Relaxed structures: Ge2CO2

Sheets with different numbers of (001) layers were taken from layered Ge2CO2, stacked as in the bulk. Indices refer to the conventional cell of the ordered crystal (I-4m2). Each sheet stands free in vacuum, and its atoms and in-plane lattice relaxed.

Ge2CO2 (I-4m2), relaxed in r2SCAN+D3(BJ) (VASP):
{"group": "I-4m2", "cell": {"a": 3.119, "c": 12.03}, "sites": [["C", "2b", 0, 0, 0.5], ["Ge", "4f", 0, 0.5, 0.5946], ["O", "4e", 0, 0, 0.1701]]}

A sheet of Ge2CO2 (I-4m2), 1 layer, relaxed in r2SCAN+D3(BJ) (VASP):
5
Lattice="3.0998 0 0 0 3.0998 0 0 0 17.1618" pbc="T T F"
O 0 0 6.509
Ge 1.55 0 7.435
C 1.55 1.55 8.581
Ge 0 1.55 9.727
O 0 0 10.653

A sheet of Ge2CO2 (I-4m2), 2 layers, relaxed in r2SCAN+D3(BJ) (VASP):
10
Lattice="3.1084 0 0 0 3.1084 0 0 0 23.3655" pbc="T T F"
O 0 0 6.571
Ge 1.554 0 7.493
C 1.554 1.554 8.635
Ge 0 1.554 9.777
O 0 0 10.693
O 1.554 1.554 12.673
Ge 0 1.554 13.589
C 0 0 14.731
Ge 1.554 0 15.873
O 1.554 1.554 16.794

A sheet of Ge2CO2 (I-4m2), 3 layers, relaxed in r2SCAN+D3(BJ) (VASP):
15
Lattice="3.1108 0 0 0 3.1108 0 0 0 29.5693" pbc="T T F"
O 0 0 6.635
Ge 1.555 0 7.554
C 1.555 1.555 8.696
Ge 0 1.555 9.838
O 0 0 10.752
O 1.555 1.555 12.729
Ge 0 1.555 13.644
C 0 0 14.785
Ge 1.555 0 15.926
O 1.555 1.555 16.84
O 0 0 18.817
Ge 1.555 0 19.732
C 1.555 1.555 20.873
Ge 0 1.555 22.015
O 0 0 22.934

A sheet of Ge2CO2 (I-4m2), 5 layers, relaxed in r2SCAN+D3(BJ) (VASP):
25
Lattice="3.1137 0 0 0 3.1137 0 0 0 41.9768" pbc="T T F"
O 0 0 6.797
Ge 1.557 0 7.715
C 1.557 1.557 8.855
Ge 0 1.557 9.995
O 0 0 10.908
O 1.557 1.557 12.874
Ge 0 1.557 13.787
C 0 0 14.926
Ge 1.557 0 16.065
O 1.557 1.557 16.977
O 0 0 18.937
Ge 1.557 0 19.849
C 1.557 1.557 20.988
Ge 0 1.557 22.127
O 0 0 23.04
O 1.557 1.557 24.999
Ge 0 1.557 25.912
C 0 0 27.051
Ge 1.557 0 28.19
O 1.557 1.557 29.102
O 0 0 31.069
Ge 1.557 0 31.982
C 1.557 1.557 33.122
Ge 0 1.557 34.262
O 0 0 35.18
